Relaxed structures from a DFT study of Cr on Ru's site at the basal ⟨a⟩ edge dislocation in Ru (P63/mmc)

They can include metastable forms and reference structures, such as a clean host or a free molecule. Learned potentials proposed many of the starting structures, and made any amorphous part.

The defect in the dipole's cell (CrRu743), relaxed in PBEsol with the first 500 atoms held:
744
Lattice="41.8698 0 0 0.0729 25.5336 2.3305 0 0 9.3219" pbc="T T T"
Ru 9.901 5.577 0.554
Ru 4.471 1.298 0.74
Ru 15.733 1.311 0.733
Ru 7.262 1.406 0.698
Ru 10.095 1.443 0.69
Ru 12.938 1.419 0.696
Ru 4.173 5.471 0.749
Ru 16.022 5.474 0.738
Ru 7.103 5.578 0.681
Ru 13.245 5.621 0.669
Ru 26.88 0.746 0.822
Ru 29.653 0.678 0.839
Ru 32.44 0.684 0.839
Ru 35.215 0.752 0.82
Ru 24.102 0.865 0.804
Ru 37.989 0.869 0.803
Ru 21.319 1.009 0.784
Ru 40.768 1.008 0.784
Ru 1.676 1.15 0.764
Ru 18.534 1.159 0.763
Ru 29.698 4.915 0.788
Ru 32.416 4.92 0.789
Ru 26.981 4.971 0.786
Ru 35.134 4.976 0.785
Ru 24.264 5.072 0.781
Ru 37.849 5.077 0.781
Ru 21.541 5.201 0.775
Ru 40.57 5.202 0.775
Ru 1.43 5.335 0.768
Ru 18.815 5.339 0.767
Ru 8.628 3.496 1.405
Ru 11.547 3.532 1.365
Ru 0.19 3.17 1.537
Ru 20.036 3.173 1.536
Ru 2.963 3.311 1.514
Ru 17.249 3.324 1.504
Ru 5.788 3.47 1.456
Ru 14.428 3.473 1.461
Ru 36.436 7.144 1.549
Ru 38.963 11.541 1.546
Ru 28.304 2.821 1.577
Ru 31.051 2.791 1.58
Ru 33.801 2.825 1.576
Ru 25.554 2.906 1.566
Ru 36.548 2.911 1.566
Ru 22.799 3.031 1.552
Ru 39.3 3.033 1.553
Ru 39.115 7.257 1.551
Ru 20.35 7.39 1.56
Ru 41.782 7.389 1.557
Ru 2.553 7.53 1.575
Ru 17.712 7.539 1.58
Ru 5.15 7.698 1.622
Ru 15.136 7.723 1.636
Ru 41.578 11.687 1.561
Ru 2.316 11.837 1.58
Ru 17.971 11.848 1.583
Ru 4.92 11.984 1.602
Ru 15.368 11.998 1.605
Ru 7.533 12.089 1.621
Ru 10.146 12.115 1.636
Ru 12.755 12.094 1.623
Ru 41.43 16 1.55
Ru 2.19 16.139 1.56
Ru 4.835 16.262 1.568
Ru 7.493 16.35 1.574
Ru 15.468 16.273 1.569
Ru 10.153 16.38 1.577
Ru 12.812 16.356 1.575
Ru 7.663 7.888 1.708
Ru 12.62 7.874 1.74
Ru 10.159 7.818 1.769
Ru 11.422 5.6 2.842
Ru 8.68 5.588 2.918
Ru 8.665 1.425 3.028
Ru 11.523 1.447 3.008
Ru 14.332 1.374 3.049
Ru 5.598 5.536 3.048
Ru 25.491 0.802 3.143
Ru 36.601 0.806 3.144
Ru 22.711 0.936 3.125
Ru 39.378 0.937 3.123
Ru 0.287 1.079 3.105
Ru 19.927 1.083 3.104
Ru 3.072 1.224 3.084
Ru 17.135 1.235 3.081
Ru 5.876 1.366 3.051
Ru 31.057 4.91 3.119
Ru 33.775 4.941 3.117
Ru 25.622 5.018 3.114
Ru 36.492 5.023 3.114
Ru 22.904 5.135 3.109
Ru 39.209 5.138 3.109
Ru 0.062 5.268 3.103
Ru 20.179 5.269 3.102
Ru 2.804 5.402 3.094
Ru 17.424 5.408 3.087
Ru 14.637 5.551 3.055
Ru 39.031 9.393 3.096
Ru 41.662 9.532 3.106
Ru 2.405 9.682 3.123
Ru 17.877 9.694 3.126
Ru 41.514 13.845 3.095
Ru 2.259 13.991 3.11
Ru 4.883 14.128 3.126
Ru 15.413 14.139 3.127
Ru 7.516 14.218 3.138
Ru 12.781 14.225 3.141
Ru 10.149 14.255 3.145
Ru 41.309 18.143 3.099
Ru 2.106 18.274 3.105
Ru 18.208 18.285 3.106
Ru 4.784 18.389 3.108
Ru 15.529 18.399 3.109
Ru 7.47 18.469 3.11
Ru 10.157 18.503 3.111
Ru 12.845 18.476 3.11
Ru 38.25 22.219 3.148
Ru 41.029 22.362 3.119
Ru 1.918 22.499 3.104
Ru 18.419 22.509 3.104
Ru 4.67 22.621 3.091
Ru 15.664 22.633 3.09
Ru 7.418 22.709 3.08
Ru 10.166 22.745 3.076
Ru 12.916 22.717 3.08
Ru 28.269 0.706 3.165
Ru 31.045 0.668 3.172
Ru 33.83 0.711 3.159
Ru 4.992 9.849 3.151
Ru 15.295 9.866 3.158
Ru 7.577 9.971 3.202
Ru 10.145 9.992 3.228
Ru 12.716 9.982 3.209
Ru 10.095 3.496 3.707
Ru 12.965 3.523 3.729
Ru 4.374 3.387 3.818
Ru 15.847 3.402 3.819
Ru 7.219 3.535 3.766
Ru 6.004 24.78 3.836
Ru 14.339 24.794 3.835
Ru 8.776 24.852 3.818
Ru 11.563 24.857 3.816
Ru 29.679 2.797 3.911
Ru 32.426 2.8 3.909
Ru 26.929 2.857 3.902
Ru 35.174 2.863 3.902
Ru 24.178 2.965 3.89
Ru 37.924 2.969 3.89
Ru 21.42 3.101 3.875
Ru 40.679 3.101 3.876
Ru 1.574 3.241 3.858
Ru 18.645 3.248 3.851
Ru 35.094 7.098 3.878
Ru 37.776 7.198 3.88
Ru 21.679 7.32 3.885
Ru 40.451 7.322 3.884
Ru 1.236 7.458 3.894
Ru 19.028 7.463 3.896
Ru 3.858 7.61 3.922
Ru 16.419 7.627 3.931
Ru 40.271 11.614 3.884
Ru 1.012 11.762 3.901
Ru 3.618 11.914 3.922
Ru 16.671 11.926 3.925
Ru 6.225 12.043 3.942
Ru 14.065 12.057 3.946
Ru 40.121 15.926 3.873
Ru 0.873 16.07 3.886
Ru 3.511 16.205 3.895
Ru 16.792 16.215 3.895
Ru 6.163 16.311 3.901
Ru 14.141 16.321 3.902
Ru 8.823 16.374 3.906
Ru 11.482 16.376 3.906
Ru 39.795 20.197 3.889
Ru 0.649 20.329 3.881
Ru 3.369 20.455 3.876
Ru 16.955 20.466 3.876
Ru 6.086 20.557 3.871
Ru 8.803 20.618 3.868
Ru 11.521 20.618 3.868
Ru 14.239 20.567 3.871
Ru 36.747 24.236 3.919
Ru 39.541 24.381 3.892
Ru 0.451 24.524 3.873
Ru 19.899 24.53 3.872
Ru 3.228 24.663 3.855
Ru 17.116 24.674 3.852
Ru 6.408 7.809 3.983
Ru 13.884 7.835 4.021
Ru 8.841 12.116 3.961
Ru 11.449 12.112 3.962
Ru 8.9 7.882 4.086
Ru 11.399 7.853 4.086
Ru 10.269 5.571 5.209
Ru 13.051 5.58 5.301
Ru 21.319 1.009 5.445
Ru 40.768 1.008 5.445
Ru 1.677 1.151 5.426
Ru 18.533 1.158 5.423
Ru 4.471 1.296 5.399
Ru 15.732 1.314 5.398
Ru 7.263 1.408 5.362
Ru 10.099 1.441 5.35
Ru 12.938 1.415 5.354
Ru 29.699 4.918 5.45
Ru 32.417 4.917 5.449
Ru 26.981 4.971 5.446
Ru 35.133 4.976 5.447
Ru 24.264 5.072 5.442
Ru 37.85 5.078 5.442
Ru 21.542 5.2 5.436
Ru 40.57 5.203 5.437
Ru 1.424 5.335 5.429
Ru 18.805 5.34 5.428
Ru 4.2 5.466 5.408
Ru 16.055 5.485 5.403
Ru 6.974 5.611 5.356
Ru 37.711 9.328 5.423
Ru 40.349 9.462 5.431
Ru 1.101 9.605 5.444
Ru 19.177 9.613 5.447
Ru 40.21 13.77 5.416
Ru 0.951 13.918 5.433
Ru 3.57 14.062 5.449
Ru 39.986 18.074 5.423
Ru 0.77 18.21 5.434
Ru 3.444 18.335 5.437
Ru 16.87 18.346 5.438
Ru 6.126 18.435 5.439
Ru 14.188 18.442 5.44
Ru 8.813 18.493 5.441
Ru 11.502 18.498 5.441
Ru 0.54 22.431 5.442
Ru 19.799 22.439 5.442
Ru 3.295 22.563 5.428
Ru 17.041 22.574 5.428
Ru 6.044 22.671 5.416
Ru 8.793 22.734 5.408
Ru 11.54 22.739 5.406
Ru 14.29 22.681 5.415
Ru 26.879 0.745 5.482
Ru 29.655 0.68 5.501
Ru 32.442 0.682 5.499
Ru 35.215 0.753 5.481
Ru 24.102 0.865 5.465
Ru 37.99 0.869 5.463
Ru 3.703 9.761 5.466
Ru 16.585 9.782 5.469
Ru 6.28 9.925 5.505
Ru 14.003 9.938 5.516
Ru 16.725 14.076 5.45
Ru 6.198 14.183 5.463
Ru 8.833 14.246 5.474
Ru 14.098 14.19 5.466
Ru 11.465 14.251 5.474
Ru 39.644 22.291 5.46
Ru 8.864 9.995 5.552
Ru 11.425 9.997 5.553
Ru 8.654 3.524 6.037
Ru 5.778 3.46 6.131
Ru 11.563 3.492 6.06
Ru 14.411 3.491 6.104
Ru 10.173 24.868 6.145
Ru 28.303 2.821 6.237
Ru 31.052 2.791 6.241
Ru 33.8 2.825 6.238
Ru 25.555 2.905 6.227
Ru 36.549 2.911 6.227
Ru 22.8 3.03 6.213
Ru 39.301 3.033 6.214
Ru 0.189 3.17 6.199
Ru 20.034 3.174 6.195
Ru 2.968 3.313 6.171
Ru 17.253 3.323 6.17
Ru 36.436 7.144 6.209
Ru 39.115 7.258 6.212
Ru 20.35 7.39 6.219
Ru 41.782 7.389 6.219
Ru 2.556 7.528 6.234
Ru 17.717 7.541 6.242
Ru 38.963 11.541 6.207
Ru 41.578 11.687 6.222
Ru 2.316 11.837 6.241
Ru 17.971 11.849 6.244
Ru 41.43 15.999 6.211
Ru 2.19 16.139 6.221
Ru 4.835 16.262 6.229
Ru 7.493 16.349 6.235
Ru 15.468 16.273 6.23
Ru 10.152 16.38 6.238
Ru 12.812 16.356 6.235
Ru 38.414 20.13 6.224
Ru 41.158 20.264 6.215
Ru 2.01 20.394 6.209
Ru 18.316 20.404 6.209
Ru 4.727 20.509 6.204
Ru 15.597 20.52 6.204
Ru 7.445 20.594 6.2
Ru 10.162 20.626 6.198
Ru 12.879 20.6 6.2
Ru 38.146 24.308 6.234
Ru 21.291 24.456 6.213
Ru 40.931 24.453 6.213
Ru 1.84 24.595 6.194
Ru 18.507 24.604 6.193
Ru 4.617 24.726 6.174
Ru 15.727 24.736 6.174
Ru 7.388 24.823 6.159
Ru 12.949 24.831 6.153
Ru 5.148 7.696 6.282
Ru 15.139 7.734 6.302
Ru 4.92 11.984 6.263
Ru 15.369 11.998 6.266
Ru 7.533 12.088 6.28
Ru 10.145 12.115 6.297
Ru 12.755 12.094 6.286
Ru 35.341 24.166 6.268
Ru 10.139 7.82 6.431
Ru 7.669 7.877 6.381
Ru 12.633 7.89 6.387
Ru 8.727 5.606 7.514
Ru 11.46 5.591 7.553
Ru 3.073 1.223 7.745
Ru 17.135 1.237 7.741
Ru 5.872 1.363 7.715
Ru 8.673 1.441 7.674
Ru 11.529 1.432 7.689
Ru 14.325 1.382 7.705
Ru 5.578 5.539 7.727
Ru 14.614 5.551 7.693
Ru 7.418 22.709 7.742
Ru 10.167 22.744 7.737
Ru 12.915 22.716 7.74
Ru 28.265 0.705 7.822
Ru 31.051 0.667 7.833
Ru 33.826 0.711 7.824
Ru 25.493 0.8 7.807
Ru 36.601 0.808 7.803
Ru 22.712 0.935 7.785
Ru 39.378 0.937 7.785
Ru 0.286 1.079 7.766
Ru 19.926 1.083 7.765
Ru 31.057 4.91 7.78
Ru 33.775 4.941 7.779
Ru 25.622 5.018 7.775
Ru 36.492 5.023 7.775
Ru 22.904 5.135 7.77
Ru 39.209 5.138 7.77
Ru 0.06 5.268 7.764
Ru 20.178 5.269 7.763
Ru 2.807 5.401 7.752
Ru 17.427 5.41 7.752
Ru 39.031 9.393 7.757
Ru 41.662 9.532 7.768
Ru 2.405 9.682 7.783
Ru 17.878 9.694 7.788
Ru 4.992 9.846 7.812
Ru 15.296 9.871 7.82
Ru 41.515 13.844 7.756
Ru 2.259 13.991 7.771
Ru 4.883 14.127 7.786
Ru 15.413 14.14 7.789
Ru 7.516 14.219 7.8
Ru 12.781 14.225 7.801
Ru 10.149 14.255 7.806
Ru 41.309 18.143 7.761
Ru 2.105 18.275 7.767
Ru 18.207 18.285 7.767
Ru 4.785 18.389 7.769
Ru 15.53 18.399 7.77
Ru 7.469 18.47 7.771
Ru 10.158 18.503 7.772
Ru 12.845 18.476 7.771
Ru 38.255 22.221 7.804
Ru 41.028 22.362 7.781
Ru 1.919 22.499 7.765
Ru 18.419 22.508 7.765
Ru 4.671 22.622 7.751
Ru 15.664 22.633 7.752
Ru 7.572 9.978 7.861
Ru 10.147 9.992 7.889
Ru 12.711 9.979 7.872
Ru 7.233 3.523 8.403
Ru 10.09 3.501 8.373
Ru 12.978 3.547 8.415
Ru 21.419 3.101 8.536
Ru 40.678 3.101 8.538
Ru 1.576 3.241 8.517
Ru 18.647 3.249 8.515
Ru 4.365 3.387 8.488
Ru 15.836 3.402 8.469
Ru 35.094 7.1 8.539
Ru 37.776 7.197 8.541
Ru 21.679 7.32 8.545
Ru 40.451 7.322 8.545
Ru 40.271 11.614 8.545
Ru 40.12 15.926 8.534
Ru 0.873 16.071 8.547
Ru 39.789 20.197 8.549
Ru 0.649 20.33 8.542
Ru 3.37 20.455 8.537
Ru 16.956 20.466 8.537
Ru 6.086 20.557 8.532
Ru 8.803 20.615 8.529
Ru 11.521 20.622 8.529
Ru 14.238 20.566 8.532
Ru 0.45 24.524 8.534
Ru 19.899 24.531 8.533
Ru 3.229 24.663 8.515
Ru 17.116 24.675 8.513
Ru 6.003 24.781 8.498
Ru 8.778 24.85 8.479
Ru 14.338 24.793 8.495
Ru 11.565 24.858 8.479
Ru 29.678 2.797 8.571
Ru 32.425 2.8 8.572
Ru 26.929 2.857 8.563
Ru 35.175 2.863 8.563
Ru 24.178 2.964 8.551
Ru 37.923 2.969 8.551
Ru 1.237 7.458 8.554
Ru 19.03 7.463 8.559
Ru 3.858 7.607 8.583
Ru 16.42 7.631 8.595
Ru 1.012 11.762 8.562
Ru 3.618 11.912 8.583
Ru 16.671 11.928 8.587
Ru 6.224 12.047 8.604
Ru 8.841 12.112 8.62
Ru 11.449 12.118 8.625
Ru 14.064 12.053 8.607
Ru 3.511 16.204 8.556
Ru 16.792 16.216 8.557
Ru 6.163 16.312 8.562
Ru 14.141 16.32 8.564
Ru 8.823 16.373 8.567
Ru 11.483 16.377 8.567
Ru 36.747 24.234 8.578
Ru 39.541 24.382 8.554
Ru 6.411 7.811 8.66
Ru 13.888 7.837 8.66
Ru 8.905 7.877 8.739
Ru 11.405 7.865 8.753
Ru 37.71 9.328 10.084
Ru 40.349 9.461 10.092
Ru 1.102 9.605 10.105
Ru 19.177 9.613 10.107
Ru 3.701 9.763 10.126
Ru 16.581 9.779 10.133
Ru 40.21 13.77 10.077
Ru 0.951 13.918 10.094
Ru 3.57 14.063 10.11
Ru 16.725 14.075 10.112
Ru 6.198 14.181 10.124
Ru 8.833 14.248 10.134
Ru 11.465 14.249 10.136
Ru 14.098 14.192 10.126
Ru 39.985 18.074 10.086
Ru 0.77 18.21 10.094
Ru 3.444 18.335 10.098
Ru 16.87 18.346 10.099
Ru 6.126 18.434 10.101
Ru 14.188 18.444 10.101
Ru 8.813 18.495 10.102
Ru 11.502 18.497 10.102
Ru 39.642 22.291 10.123
Ru 0.54 22.431 10.102
Ru 19.8 22.439 10.104
Ru 3.295 22.563 10.089
Ru 17.041 22.575 10.089
Ru 6.044 22.671 10.077
Ru 8.793 22.735 10.068
Ru 11.541 22.739 10.069
Ru 14.289 22.68 10.076
Ru 6.283 9.923 10.167
Ru 14.004 9.938 10.177
Ru 8.863 10.001 10.21
Ru 11.424 9.991 10.218
Ru 4.617 24.724 10.837
Ru 15.725 24.739 10.833
Ru 7.392 24.823 10.816
Ru 12.953 24.833 10.817
Ru 10.167 24.869 10.807
Ru 38.411 20.131 10.888
Ru 41.159 20.264 10.876
Ru 2.01 20.394 10.87
Ru 18.316 20.404 10.87
Ru 4.728 20.509 10.865
Ru 15.597 20.52 10.865
Ru 7.445 20.593 10.861
Ru 10.162 20.626 10.859
Ru 12.88 20.6 10.861
Ru 35.346 24.169 10.926
Ru 38.145 24.309 10.896
Ru 21.292 24.456 10.874
Ru 40.932 24.453 10.874
Ru 1.84 24.595 10.855
Ru 18.506 24.604 10.854
Ru 31.044 15.542 1.437
Cr 28.506 15.567 1.449
Ru 31.062 7.034 1.546
Ru 25.691 7.14 1.548
Ru 28.375 7.064 1.546
Ru 33.75 7.066 1.547
Ru 28.439 11.324 1.515
Ru 31.069 11.281 1.513
Ru 33.704 11.317 1.518
Ru 25.81 11.399 1.53
Ru 36.337 11.406 1.531
Ru 23.188 11.538 1.546
Ru 33.642 15.556 1.457
Ru 25.951 15.664 1.503
Ru 36.224 15.686 1.505
Ru 23.35 15.844 1.532
Ru 38.816 15.85 1.534
Ru 23.013 7.254 1.551
Ru 20.577 11.691 1.563
Ru 20.743 16.003 1.55
Ru 18.112 16.15 1.562
Ru 28.588 17.613 2.899
Ru 31.077 17.721 2.886
Ru 33.549 17.655 2.936
Ru 31.074 13.421 3.02
Ru 33.686 13.447 3.038
Ru 28.465 13.46 3.018
Ru 26.089 17.808 3.019
Ru 36.07 17.837 3.036
Ru 28.34 4.938 3.117
Ru 28.409 9.184 3.081
Ru 31.067 9.158 3.079
Ru 33.728 9.186 3.083
Ru 25.754 9.268 3.087
Ru 36.385 9.271 3.088
Ru 23.109 9.389 3.096
Ru 20.483 9.535 3.108
Ru 25.855 13.54 3.052
Ru 36.299 13.549 3.055
Ru 23.252 13.691 3.075
Ru 38.904 13.695 3.077
Ru 20.647 13.848 3.095
Ru 18.036 14.002 3.112
Ru 23.508 17.997 3.076
Ru 38.664 18.003 3.084
Ru 20.873 18.149 3.1
Ru 23.966 22.215 3.148
Ru 21.186 22.365 3.123
Ru 26.811 22.041 3.214
Ru 35.439 22.073 3.187
Ru 29.653 22.043 3.256
Ru 32.565 22.008 3.28
Ru 29.791 15.538 3.749
Ru 29.756 11.285 3.842
Ru 32.387 11.29 3.844
Ru 32.353 15.539 3.768
Ru 27.223 15.599 3.788
Ru 34.938 15.609 3.813
Ru 29.719 7.038 3.876
Ru 32.406 7.042 3.876
Ru 27.032 7.096 3.877
Ru 24.351 7.193 3.88
Ru 27.124 11.349 3.851
Ru 35.021 11.351 3.854
Ru 24.497 11.463 3.868
Ru 37.651 11.471 3.869
Ru 21.881 11.614 3.884
Ru 19.273 11.769 3.903
Ru 24.641 15.755 3.851
Ru 37.517 15.771 3.852
Ru 22.047 15.926 3.873
Ru 19.428 16.078 3.887
Ru 25.165 20.053 3.915
Ru 37.019 20.066 3.911
Ru 22.417 20.198 3.89
Ru 19.678 20.338 3.882
Ru 25.487 24.222 3.92
Ru 22.685 24.38 3.895
Ru 28.177 19.944 4.023
Ru 34.243 19.921 3.963
Ru 28.279 24.121 3.964
Ru 31.119 24.093 3.968
Ru 33.954 24.125 3.956
Ru 30.946 19.965 4.106
Ru 29.818 17.683 5.227
Ru 32.319 17.653 5.233
Ru 27.338 17.693 5.301
Ru 34.811 17.723 5.335
Ru 27.08 9.216 5.415
Ru 29.738 9.161 5.411
Ru 32.398 9.161 5.412
Ru 35.057 9.223 5.416
Ru 24.429 9.324 5.423
Ru 21.794 9.46 5.431
Ru 29.77 13.425 5.353
Ru 32.377 13.42 5.358
Ru 27.158 13.481 5.372
Ru 34.995 13.491 5.376
Ru 24.553 13.613 5.395
Ru 37.603 13.618 5.396
Ru 21.95 13.77 5.415
Ru 19.342 13.925 5.434
Ru 24.805 17.911 5.389
Ru 37.361 17.922 5.395
Ru 22.195 18.075 5.423
Ru 19.543 18.219 5.433
Ru 25.374 22.134 5.499
Ru 36.843 22.145 5.5
Ru 22.575 22.29 5.467
Ru 28.251 22.01 5.585
Ru 31.121 22.039 5.609
Ru 33.997 21.997 5.552
Ru 31.073 15.543 6.089
Ru 28.506 15.553 6.113
Ru 33.642 15.563 6.117
Ru 31.063 7.033 6.207
Ru 25.691 7.139 6.209
Ru 28.375 7.062 6.207
Ru 33.75 7.065 6.208
Ru 23.013 7.254 6.212
Ru 28.44 11.312 6.176
Ru 31.071 11.281 6.172
Ru 33.704 11.317 6.179
Ru 25.809 11.4 6.19
Ru 36.338 11.405 6.192
Ru 23.188 11.537 6.206
Ru 20.576 11.691 6.224
Ru 25.928 15.67 6.161
Ru 36.228 15.683 6.167
Ru 23.346 15.844 6.193
Ru 38.816 15.85 6.195
Ru 20.739 16.004 6.211
Ru 18.112 16.149 6.222
Ru 23.799 20.13 6.231
Ru 21.041 20.269 6.216
Ru 24.084 24.303 6.237
Ru 26.586 19.984 6.262
Ru 35.619 19.996 6.271
Ru 29.694 24.088 6.309
Ru 32.552 24.108 6.29
Ru 26.887 24.163 6.269
Ru 32.532 19.946 6.4
Ru 29.79 19.937 6.469
Ru 31.06 17.714 7.545
Ru 33.554 17.648 7.61
Ru 28.6 17.661 7.585
Ru 28.409 9.185 7.743
Ru 31.068 9.156 7.739
Ru 33.727 9.185 7.744
Ru 25.752 9.265 7.748
Ru 36.385 9.271 7.75
Ru 28.466 13.442 7.696
Ru 31.073 13.421 7.683
Ru 33.685 13.446 7.698
Ru 25.855 13.541 7.715
Ru 36.299 13.549 7.716
Ru 23.253 13.69 7.736
Ru 38.905 13.695 7.738
Ru 26.088 17.812 7.682
Ru 36.07 17.833 7.695
Ru 23.512 18.001 7.74
Ru 38.667 18.001 7.743
Ru 28.34 4.938 7.779
Ru 23.11 9.389 7.757
Ru 20.484 9.535 7.768
Ru 20.647 13.848 7.756
Ru 18.035 14.002 7.773
Ru 20.873 18.148 7.759
Ru 23.972 22.213 7.815
Ru 21.183 22.366 7.782
Ru 32.586 22.036 7.914
Ru 26.793 22.062 7.856
Ru 35.429 22.062 7.862
Ru 29.671 22.002 7.952
Ru 29.787 15.542 8.435
Ru 32.353 15.534 8.429
Ru 29.718 7.04 8.537
Ru 32.406 7.04 8.537
Ru 27.033 7.095 8.538
Ru 24.351 7.193 8.541
Ru 27.125 11.345 8.513
Ru 29.755 11.288 8.504
Ru 32.386 11.288 8.505
Ru 35.021 11.353 8.516
Ru 24.498 11.464 8.528
Ru 37.651 11.47 8.53
Ru 21.882 11.613 8.546
Ru 27.228 15.595 8.476
Ru 34.935 15.611 8.473
Ru 24.645 15.759 8.508
Ru 37.518 15.769 8.514
Ru 22.048 15.926 8.534
Ru 19.429 16.078 8.548
Ru 19.679 20.338 8.543
Ru 19.273 11.769 8.564
Ru 34.113 19.956 8.638
Ru 25.203 20.061 8.581
Ru 37.045 20.061 8.569
Ru 22.406 20.199 8.552
Ru 28.281 24.119 8.621
Ru 31.122 24.091 8.628
Ru 33.955 24.127 8.621
Ru 25.486 24.226 8.585
Ru 22.685 24.379 8.555
Ru 27.986 19.919 8.652
Ru 31.307 19.958 8.762
Ru 29.806 17.648 9.897
Ru 32.31 17.649 9.903
Ru 29.758 13.433 10.022
Ru 32.374 13.426 10.019
Ru 27.172 13.5 10.044
Ru 34.994 13.488 10.036
Ru 27.343 17.667 9.986
Ru 34.805 17.722 9.979
Ru 24.807 17.905 10.047
Ru 27.081 9.22 10.076
Ru 29.737 9.162 10.072
Ru 32.398 9.162 10.072
Ru 35.057 9.222 10.077
Ru 24.429 9.322 10.082
Ru 21.794 9.461 10.093
Ru 24.556 13.613 10.053
Ru 37.602 13.62 10.058
Ru 21.952 13.77 10.077
Ru 19.343 13.926 10.096
Ru 37.36 17.924 10.057
Ru 22.195 18.075 10.082
Ru 19.544 18.218 10.096
Ru 22.572 22.29 10.124
Ru 28.24 21.992 10.224
Ru 33.983 22.01 10.238
Ru 25.386 22.133 10.172
Ru 36.852 22.144 10.153
Ru 31.124 22.032 10.267
Ru 26.621 19.984 10.944
Ru 35.638 19.993 10.914
Ru 23.795 20.127 10.888
Ru 21.044 20.269 10.877
Ru 26.893 24.155 10.935
Ru 24.084 24.301 10.898
Ru 29.688 24.104 10.95
Ru 32.544 24.092 10.966
Ru 29.742 19.944 11.085
Ru 32.487 19.927 11.121
